Relaxed point defects in BGa2As3 (Cmc21)

Each is one defect in a periodic cell, named by the atoms that it adds and removes. Nearby atoms may have rearranged, and its site needn't be the most stable one. Unless it was free, the lattice is the bulk crystal's, which may come from another functional.

One interstitial H atom (As36B12Ga24H, charge +1), loosely relaxed in HSE06:
73
Lattice="11.3592 0 0 0 0 12.4294 5.6796 -9.8287 6.2147" pbc="T T T"
As 11.326 -0.905 2.067
As 3.969 -1.245 2.437
As 7.339 -1.25 2.427
B 5.655 -2.282 3.074
Ga 1.806 -2.178 3.085
Ga 9.494 -2.192 3.081
As 11.347 -5.659 5.207
As 5.654 -2.372 5.212
As 13.032 -8.553 5.529
As 3.981 -5.27 5.534
As 1.663 -2.009 5.519
As 9.631 -2.047 5.523
As 9.663 -8.545 5.554
As 7.34 -5.272 5.556
Ga 7.485 -7.632 6.208
Ga 15.193 -7.623 6.18
B 11.351 -7.514 6.177
Ga 9.517 -4.389 6.215
Ga 13.174 -4.363 6.207
B 5.657 -4.23 6.185
Ga 3.825 -1.086 6.221
Ga 7.488 -1.086 6.211
B 11.317 -1.031 6.171
As 11.337 -7.421 8.321
As 5.657 -4.144 8.327
As 11.33 -0.886 8.312
As 15.308 -7.8 8.612
As 9.657 -4.536 8.646
As 13.025 -4.527 8.638
As 3.969 -1.252 8.649
As 7.341 -1.252 8.641
As 7.315 -7.824 8.652
B 5.609 -8.88 9.214
Ga 9.499 -8.717 9.301
Ga 13.158 -8.732 9.3
B 11.345 -5.568 9.285
Ga 7.487 -5.466 9.279
Ga 3.828 -5.448 9.303
B 5.656 -2.287 9.287
Ga 1.807 -2.182 9.303
Ga 9.497 -2.183 9.304
As 5.482 -9.06 11.342
As 11.362 -5.657 11.422
As 5.659 -2.361 11.427
H 6.93 -8.545 11.583
As 9.731 -8.559 11.745
As 13.075 -8.559 11.738
As 3.997 -5.25 11.737
As 7.365 -5.184 11.71
As 1.676 -2 11.731
As 9.656 -1.993 11.73
B 11.401 -7.512 12.39
Ga 9.563 -4.322 12.42
Ga 13.178 -4.347 12.424
B 5.665 -4.214 12.403
Ga 3.831 -1.068 12.43
Ga 7.495 -1.074 12.425
B 11.344 -0.979 12.363
Ga 15.192 -7.562 12.461
Ga 7.836 -7.34 12.657
As 11.36 -7.426 14.535
As 5.661 -4.14 14.542
As 15.336 -7.794 14.875
As 9.655 -4.543 14.853
As 13.022 -4.525 14.856
As 7.359 -7.799 14.959
B 5.647 -8.858 15.49
Ga 13.171 -8.739 15.532
B 11.344 -5.572 15.498
Ga 3.828 -5.432 15.534
Ga 9.546 -8.736 15.555
Ga 7.485 -5.421 15.566
As 5.661 -8.94 17.634

One interstitial H atom (As36B12Ga24H, atomic moments summing to 0.5 μB), loosely relaxed in HSE06:
73
Lattice="11.3592 0 0 0 0 12.4294 5.6796 -9.8287 6.2147" pbc="T T T"
As 11.327 -0.905 2.056
As 3.98 -1.237 2.436
As 7.352 -1.247 2.43
B 5.663 -2.28 3.075
Ga 1.811 -2.166 3.086
Ga 9.507 -2.186 3.101
As 11.357 -5.665 5.211
As 5.661 -2.371 5.215
As 13.04 -8.562 5.527
As 3.984 -5.263 5.523
As 9.628 -2.096 5.541
As 1.667 -1.985 5.519
As 9.666 -8.538 5.558
As 7.336 -5.294 5.554
Ga 7.486 -7.642 6.248
Ga 15.199 -7.617 6.167
B 11.366 -7.52 6.182
Ga 9.51 -4.422 6.224
Ga 13.178 -4.343 6.201
B 5.665 -4.233 6.184
Ga 3.839 -1.061 6.215
Ga 7.503 -1.077 6.199
B 11.294 -1.038 6.157
As 11.354 -7.427 8.328
As 5.671 -4.143 8.328
As 11.332 -0.874 8.302
As 15.307 -7.787 8.593
As 13.031 -4.518 8.636
As 3.98 -1.243 8.647
As 7.351 -1.249 8.634
As 7.31 -7.829 8.695
As 9.66 -4.548 8.652
B 5.58 -8.894 9.22
Ga 9.51 -8.709 9.324
Ga 13.18 -8.73 9.321
B 11.355 -5.568 9.287
Ga 7.491 -5.466 9.323
Ga 3.836 -5.441 9.304
B 5.667 -2.284 9.286
Ga 1.811 -2.17 9.293
Ga 9.508 -2.186 9.299
As 16.576 -9.166 11.257
As 11.372 -5.655 11.427
As 5.667 -2.361 11.429
H 6.73 -8.405 11.679
As 4.013 -5.257 11.739
As 7.392 -5.193 11.747
As 1.684 -1.998 11.724
As 9.673 -2.003 11.725
As 9.742 -8.537 11.759
As 13.067 -8.539 11.753
Ga 15.178 -7.581 12.441
B 11.402 -7.512 12.396
Ga 9.565 -4.329 12.425
Ga 13.194 -4.348 12.417
B 5.686 -4.216 12.402
Ga 3.84 -1.062 12.428
Ga 7.512 -1.083 12.424
B 11.35 -0.977 12.355
Ga 7.743 -7.448 12.558
As 11.368 -7.421 14.537
As 5.68 -4.139 14.545
As 7.382 -7.788 14.922
As 15.354 -7.795 14.863
As 9.666 -4.536 14.856
As 13.033 -4.516 14.853
B 5.676 -8.842 15.484
Ga 13.184 -8.733 15.526
B 11.356 -5.568 15.502
Ga 3.84 -5.432 15.521
Ga 9.544 -8.721 15.556
Ga 7.504 -5.441 15.558
As 5.674 -8.935 17.632

One interstitial H atom (As36B12Ga24H, charge -1), relaxed in HSE06:
73
Lattice="11.3592 0 0 0 0 12.4294 5.6796 -9.8287 6.2147" pbc="T T T"
As 11.338 -0.93 2.121
As 4.012 -1.206 2.428
As 7.387 -1.239 2.444
B 5.692 -2.274 3.057
Ga 9.543 -2.275 3.078
Ga 1.849 -2.144 3.111
H 9.589 -0.029 3.858
As 11.394 -5.659 5.201
As 5.695 -2.378 5.202
As 13.085 -8.559 5.534
As 9.713 -8.549 5.51
As 4.029 -5.28 5.546
As 7.396 -5.277 5.516
As 1.698 -1.994 5.548
As 9.705 -2.039 5.533
Ga 15.266 -7.647 6.199
B 11.396 -7.517 6.159
Ga 9.564 -4.366 6.209
Ga 13.222 -4.351 6.211
B 5.713 -4.237 6.172
Ga 3.872 -1.066 6.192
Ga 7.544 -1.087 6.181
B 11.363 -0.977 6.229
Ga 7.595 -7.6 6.29
As 11.343 -7.398 8.294
As 5.742 -4.151 8.32
As 11.373 -0.881 8.357
As 15.291 -7.771 8.631
As 9.73 -4.487 8.638
As 13.096 -4.519 8.649
As 4.016 -1.25 8.632
As 7.391 -1.249 8.627
As 7.303 -7.809 8.664
Ga 7.598 -5.5 9.247
Ga 13.144 -8.673 9.265
Ga 9.481 -8.632 9.253
B 11.399 -5.546 9.271
Ga 3.906 -5.437 9.327
B 5.707 -2.289 9.274
Ga 1.851 -2.173 9.332
Ga 9.546 -2.166 9.335
B 16.244 -9.298 9.613
As 11.395 -5.655 11.416
As 5.699 -2.378 11.419
As 5.686 -8.954 11.496
As 13.079 -8.554 11.72
As 9.713 -8.549 11.712
As 7.391 -5.273 11.699
As 4.026 -5.289 11.763
As 1.701 -1.998 11.767
As 9.69 -2.005 11.76
Ga 7.551 -7.623 12.381
B 11.396 -7.523 12.376
Ga 9.551 -4.371 12.405
Ga 13.22 -4.355 12.429
B 5.71 -4.243 12.38
Ga 3.874 -1.068 12.421
Ga 7.524 -1.085 12.439
B 11.367 -0.957 12.399
Ga 15.235 -7.641 12.463
As 11.397 -7.436 14.526
As 5.7 -4.142 14.529
As 7.376 -7.813 14.831
As 9.672 -4.608 14.832
As 15.368 -7.8 14.892
As 13.064 -4.511 14.865
B 5.703 -8.845 15.514
Ga 9.552 -8.722 15.514
Ga 13.208 -8.739 15.535
B 11.386 -5.581 15.49
Ga 7.508 -5.481 15.52
Ga 3.87 -5.442 15.539
As 5.758 -8.917 17.658
